Relaxed point defects in Sc5S7 (C2/m)

Each is one defect in a periodic cell, named by the atoms that it adds and removes. Nearby atoms may have rearranged, and its site needn't be the most stable one. Unless it was free, the lattice is the bulk crystal's, which may come from another functional.

One interstitial Sc atom (S42Sc31, net moment 1.6 μB), relaxed in r2SCAN with the lattice free:
73
Lattice="0 -10.7498 0 -12.0804 0 0.0194 8.7839 26.8745 -10.8717" pbc="T T T"
S 4.453 16.147 -10.399
S 4.453 23.262 -10.399
S -1.538 17.923 -10.332
S 4.487 19.705 -10.344
S -1.538 21.486 -10.332
S -1.534 25.079 -10.335
Sc 6.045 14.33 -9.926
Sc -0.188 12.537 -8.885
Sc -0.188 16.122 -8.885
Sc 5.81 17.916 -8.934
Sc -0.184 19.704 -8.884
Sc 5.81 21.493 -8.934
S 1.66 10.752 -8.568
S -4.455 12.625 -8.604
S 1.664 14.33 -8.581
S -4.455 16.034 -8.604
S 1.66 17.907 -8.568
S -4.431 19.704 -8.609
Sc -5.841 14.33 -7.21
S -1.375 7.161 -7.068
S 4.646 8.955 -7.051
S -1.375 10.749 -7.068
S -1.386 14.33 -7.048
S 4.624 12.483 -6.919
S 4.624 16.177 -6.919
Sc -3.139 8.955 -6.383
Sc -3.091 5.392 -6.305
Sc 2.903 7.184 -6.269
Sc 2.903 10.725 -6.269
Sc -3.091 12.517 -6.305
Sc 2.877 14.33 -6.265
S 1.328 5.376 -5.477
S -4.689 7.162 -5.478
S 1.333 8.955 -5.457
S -4.689 10.748 -5.478
S 1.328 12.533 -5.477
S -4.533 3.58 -5.164
Sc -0.236 7.158 -4.658
Sc -0.236 10.751 -4.658
Sc -0.22 3.58 -4.636
Sc -6.249 8.955 -4.635
Sc -6.265 1.725 -4.506
Sc -6.265 5.434 -4.506
S -1.999 8.955 -4.048
S -1.951 1.783 -3.887
S -1.951 5.377 -3.887
S -8.006 -0.038 -3.847
S -8.003 3.58 -3.847
S -8.006 7.198 -3.847
S 1.088 -3.605 -2.396
S -4.965 -1.795 -2.377
S 1.088 0.014 -2.396
S 1.048 3.58 -2.368
S -4.969 1.804 -2.321
S -4.969 5.356 -2.321
Sc -3.125 -3.624 -2.197
Sc -3.125 0.034 -2.197
Sc -9.174 -5.388 -2.037
Sc -9.168 -1.795 -2.031
Sc -9.174 1.798 -2.037
Sc -3.104 3.58 -1.992
S -1.5 -1.795 -1.084
S -1.782 -8.98 -0.599
S -7.842 -7.17 -0.578
S -1.782 -5.36 -0.599
S -7.837 -3.594 -0.582
S -7.837 0.004 -0.582
Sc -0.015 -7.17 -0.055
Sc 0.055 -3.616 -0.089
Sc -6.094 -1.795 -0.057
Sc 0.055 0.025 -0.089
Sc -6.088 -8.945 -0.022
Sc -6.088 -5.395 -0.022
